Relaxed crystal structures

Al2C (P63/mmc), relaxed in r2SCAN:
{"group": "P6_3/mmc", "cell": {"a": 3.12, "c": 9.315}, "sites": [["Al", "4f", "1/3", "2/3", 0.1096], ["C", "2a", 0, 0, 0]]}

Y2CTe (P63/mmc), relaxed in r2SCAN:
{"group": "P6_3/mmc", "cell": {"a": 3.856, "c": 13.966}, "sites": [["Y", "4f", "1/3", "2/3", 0.5937], ["C", "2a", 0, 0, 0], ["Te", "2c", "1/3", "2/3", 0.25]]}

Hf4PdC3 (R-3m), relaxed in r2SCAN:
{"group": "R-3m", "cell": {"a": 3.278, "c": 36.387}, "sites": [["Hf", "6c", 0, 0, 0.1311], ["Hf", "6c", 0, 0, 0.3922], ["Pd", "3a", 0, 0, 0], ["C", "3b", 0, 0, 0.5], ["C", "6c", 0, 0, 0.2418]]}

Hf3PdC (Cmcm), relaxed in r2SCAN:
{"group": "Cmcm", "cell": {"a": 3.294, "b": 11.593, "c": 8.876}, "sites": [["Hf", "4c", 0, 0.0562, 0.25], ["Hf", "8f", 0, 0.3731, 0.0591], ["Pd", "4c", 0, 0.7482, 0.25], ["C", "4a", 0, 0, 0]]}

Cs2PdC2 (P-3m1), relaxed in r2SCAN:
{"group": "P-3m1", "cell": {"a": 5.677, "c": 5.278}, "sites": [["Cs", "2d", "1/3", "2/3", 0.2757], ["Pd", "1a", 0, 0, 0], ["C", "2c", 0, 0, 0.3804]]}

Hf4PdC3 (P63/mmc), relaxed in r2SCAN:
{"group": "P6_3/mmc", "cell": {"a": 3.286, "c": 24.068}, "sites": [["Hf", "4f", "1/3", "2/3", 0.0538], ["Hf", "4e", 0, 0, 0.163], ["Pd", "2c", "1/3", "2/3", 0.25], ["C", "2a", 0, 0, 0], ["C", "4f", "2/3", "1/3", 0.1133]]}

Y2CTe (R-3m), relaxed in r2SCAN:
{"group": "R-3m", "cell": {"a": 3.855, "c": 20.912}, "sites": [["Y", "6c", 0, 0, 0.2706], ["C", "3a", 0, 0, 0], ["Te", "3b", 0, 0, 0.5]]}
